Relaxed structures: P-3m1 MgBr2(0001) on R-3c NaNO3(0001)

7 cells of MgBr2(0001) on 4 of NaNO3(0001), with [1-540] along [1-210]; the film is strained by −0.5% and −0.5% in the plane and +0.8% along its normal. The learned potential PET-MAD placed the film on the substrate, for up to three pairs of terminations. DFT then relaxed up to 6 Å on each side of the interface, with the rest of the substrate held and the rest of the film rigid, and the same atoms of each slab alone.

The interface (42 Br, 21 Mg, 28 N, 28 Na and 84 O atoms), relaxed in r2SCAN+rVV10:
203
Lattice="-10.0689 0 0 5.0344 -8.7199 0 0 0 50.4" pbc="T T F"
O -1.306 -7.105 6.632
O -3.823 -2.745 6.632
O -2.838 -8.644 6.669
N -2.511 -7.435 6.699
O -5.356 -4.284 6.669
N -5.028 -3.075 6.699
O -3.401 -6.561 6.825
O -5.918 -2.201 6.825
Na -2.733 -4.518 7.711
Na -5.25 -0.158 7.711
Na -4.811 -8.519 7.912
Na -7.328 -4.159 7.912
O 0.628 -4.703 8.86
O -1.889 -0.343 8.86
O 0.612 -6.869 9.02
N 0.002 -5.78 9.032
O -1.905 -2.509 9.02
N -2.515 -1.42 9.032
O -6.295 -5.821 9.193
O -1.23 -5.746 9.217
O -8.812 -1.461 9.193
O -3.748 -1.386 9.217
N -5.052 -5.797 9.354
O -4.44 -4.712 9.384
N -7.57 -1.437 9.354
O -6.958 -0.352 9.384
O -4.43 -6.872 9.484
O -6.947 -2.512 9.484
Na 2.481 -7.324 10.477
Na -0.036 -2.964 10.477
Na -2.459 -7.198 10.657
Na -4.976 -2.838 10.657
O 1.869 -5.455 11.834
O -0.648 -1.095 11.834
O -3.814 -8.716 11.936
O -0.574 -7.616 11.94
O -6.332 -4.356 11.936
O -1.237 -4.371 11.919
N 2.487 -4.367 11.906
O -3.091 -3.256 11.94
O -3.755 -0.011 11.919
N -0.03 -0.007 11.906
N 0.03 -8.708 11.963
O 4.365 -7.654 11.951
O -3.128 -5.417 12.013
N -2.487 -4.348 11.963
O 1.848 -3.294 11.951
O -5.645 -1.057 12.013
Na -5.034 -5.813 13.306
Na 0 -5.813 13.306
Na -7.552 -1.453 13.306
Na -2.517 -1.453 13.306
O -1.888 -8.356 14.636
O 3.146 -8.356 14.636
O -3.775 -7.267 14.636
N -2.517 -7.267 14.636
O 1.259 -7.267 14.636
N 2.517 -7.267 14.636
O -1.888 -6.177 14.636
O 3.146 -6.177 14.636
O -4.405 -3.996 14.636
O 0.629 -3.996 14.636
O -6.293 -2.907 14.636
N -5.035 -2.907 14.636
O -1.258 -2.907 14.636
N 0 -2.907 14.636
O -4.405 -1.817 14.636
O 0.629 -1.817 14.636
Na -2.517 -4.36 15.965
Na 2.517 -4.36 15.965
Na -5.035 0 15.965
Na 0 0 15.965
O -5.664 -6.903 17.295
O -0.629 -6.903 17.295
N -5.034 -5.813 17.295
O -3.776 -5.813 17.295
N 0 -5.813 17.295
O 1.258 -5.813 17.295
O -5.664 -4.724 17.295
O -0.629 -4.724 17.295
O -8.181 -2.543 17.295
O -3.146 -2.543 17.295
N -7.552 -1.453 17.295
O -6.293 -1.453 17.295
N -2.517 -1.453 17.295
O -1.259 -1.453 17.295
O -8.181 -0.364 17.295
O -3.146 -0.364 17.295
Na -2.517 -7.267 18.625
Na 2.517 -7.267 18.625
Na -5.035 -2.907 18.625
Na 0 -2.907 18.625
N 5.007 -8.705 19.941
O -4.446 -7.62 19.896
O 1.243 -4.414 19.908
N 2.493 -4.387 19.914
O -6.973 -3.292 19.872
O 0.599 -1.067 19.938
O -1.195 -8.709 19.962
O 3.757 -8.711 19.994
O 3.141 -5.455 19.966
O -1.844 -5.437 20.001
O -3.723 -4.361 20.003
N -2.473 -4.355 20.043
O -4.358 -1.085 19.961
N -4.98 -0.001 20.015
O 0.692 -7.646 20.124
O -1.846 -3.272 20.131
Na -7.577 -1.484 21.201
Na -5.087 -5.854 21.311
Na 0.067 -5.78 21.44
Na -2.495 -1.365 21.449
O -3.141 -8.321 22.434
O 1.216 -3.034 22.443
O -3.12 -6.164 22.517
O -5.686 -3.914 22.491
O -5.63 -1.754 22.451
N -2.51 -7.254 22.567
N -5.037 -2.852 22.557
O 3.785 -7.366 22.713
N 0.009 -2.973 22.74
O -3.795 -2.868 22.721
O -1.269 -7.261 22.751
O -0.578 -1.872 22.804
N 2.549 -7.298 22.886
O 1.963 -6.195 22.853
O -0.612 -4.039 22.982
O 1.902 -8.36 23.092
Na -2.67 -4.462 23.99
Na -7.399 -4.123 24.147
Na -5.222 -0.134 24.092
Na -9.794 -0.029 24.13
O -8.58 -2.008 25.006
O -4.373 -6.74 25.149
O -4.625 -4.595 25.135
O -6.414 -2.108 25.12
N -7.468 -1.43 25.086
O -7.412 -0.181 25.117
O -6.372 -5.885 25.236
N -5.13 -5.743 25.174
Br 3.622 -7.513 28.103
Br -2.862 -6.257 28.091
Br 0.739 -5.004 28.066
Br -5.752 -3.762 28.104
Br -2.14 -2.521 28.07
Br -8.619 -1.268 28.141
Br -5.02 -0.032 28.069
Mg -4.298 -7.916 29.622
Mg -0.711 -6.667 29.583
Mg 2.9 -5.424 29.592
Mg -3.593 -4.186 29.585
Mg 0.017 -2.935 29.611
Mg -6.456 -1.702 29.615
Mg -2.854 -0.436 29.596
Br -2.124 -8.332 31.113
Br 1.444 -7.078 31.092
Br -5.016 -5.844 31.115
Br -1.429 -4.59 31.096
Br -7.902 -3.362 31.123
Br -4.286 -2.097 31.102
Br -0.714 -0.866 31.123
Br 3.614 -7.497 34.394
Br -2.859 -6.251 34.394
Br 0.737 -5.005 34.394
Br -5.736 -3.76 34.394
Br -2.14 -2.514 34.394
Br -8.613 -1.268 34.394
Br -5.017 -0.023 34.394
Mg -4.297 -7.911 35.898
Mg -0.701 -6.665 35.898
Mg 2.895 -5.42 35.898
Mg -3.578 -4.174 35.898
Mg 0.018 -2.928 35.898
Mg -6.455 -1.683 35.898
Mg -2.859 -0.437 35.898
Br -2.139 -8.327 37.402
Br 1.457 -7.081 37.402
Br -5.016 -5.835 37.402
Br -1.42 -4.59 37.402
Br -7.893 -3.344 37.402
Br -4.297 -2.098 37.402
Br -0.701 -0.853 37.402
Br 3.613 -7.504 40.71
Br -2.86 -6.258 40.71
Br 0.737 -5.012 40.71
Br -5.736 -3.767 40.71
Br -2.14 -2.521 40.71
Br -8.613 -1.275 40.71
Br -5.017 -0.029 40.71
Mg -4.3 -7.918 42.215
Mg -0.704 -6.672 42.215
Mg 2.892 -5.426 42.215
Mg -3.581 -4.181 42.215
Mg 0.015 -2.935 42.215
Mg -6.458 -1.689 42.215
Mg -2.862 -0.444 42.215
Br -2.14 -8.333 43.726
Br 1.456 -7.088 43.726
Br -5.017 -5.842 43.726
Br -1.421 -4.596 43.726
Br -7.893 -3.35 43.726
Br -4.298 -2.105 43.726
Br -0.701 -0.859 43.726

The strained slab of P-3m1 MgBr2(0001) alone (42 Br and 21 Mg atoms), relaxed in r2SCAN+rVV10:
63
Lattice="-10.0689 0 0 5.0344 -8.7199 0 0 0 28.8" pbc="T T F"
Br 3.638 -7.497 6.577
Br -2.835 -6.251 6.577
Br 0.761 -5.005 6.577
Br -5.711 -3.76 6.577
Br -2.115 -2.514 6.577
Br -8.588 -1.268 6.577
Br -4.992 -0.023 6.577
Mg -4.273 -7.91 8.088
Mg -0.677 -6.665 8.088
Mg 2.919 -5.419 8.088
Mg -3.554 -4.173 8.088
Mg 0.042 -2.928 8.088
Mg -6.431 -1.682 8.088
Mg -2.835 -0.436 8.088
Br -2.114 -8.328 9.592
Br 1.482 -7.082 9.592
Br -4.991 -5.837 9.592
Br -1.395 -4.591 9.592
Br -7.868 -3.345 9.592
Br -4.272 -2.099 9.592
Br -0.676 -0.854 9.592
Br 3.64 -7.497 12.891
Br -2.833 -6.252 12.891
Br 0.763 -5.006 12.891
Br -5.71 -3.76 12.891
Br -2.114 -2.515 12.891
Br -8.587 -1.269 12.891
Br -4.991 -0.023 12.891
Mg -4.271 -7.912 14.395
Mg -0.675 -6.666 14.395
Mg 2.921 -5.42 14.395
Mg -3.552 -4.175 14.395
Mg 0.044 -2.929 14.395
Mg -6.429 -1.683 14.395
Mg -2.833 -0.438 14.395
Br -2.114 -8.327 15.899
Br 1.482 -7.082 15.899
Br -4.99 -5.836 15.899
Br -1.394 -4.59 15.899
Br -7.867 -3.345 15.899
Br -4.271 -2.099 15.899
Br -0.675 -0.853 15.899
Br 3.639 -7.504 19.207
Br -2.834 -6.259 19.207
Br 0.762 -5.013 19.207
Br -5.71 -3.767 19.207
Br -2.114 -2.522 19.207
Br -8.587 -1.276 19.207
Br -4.991 -0.03 19.207
Mg -4.274 -7.918 20.712
Mg -0.678 -6.673 20.712
Mg 2.918 -5.427 20.712
Mg -3.555 -4.181 20.712
Mg 0.041 -2.936 20.712
Mg -6.432 -1.69 20.712
Mg -2.836 -0.444 20.712
Br -2.114 -8.334 22.223
Br 1.482 -7.088 22.223
Br -4.991 -5.843 22.223
Br -1.395 -4.597 22.223
Br -7.868 -3.351 22.223
Br -4.272 -2.105 22.223
Br -0.675 -0.86 22.223
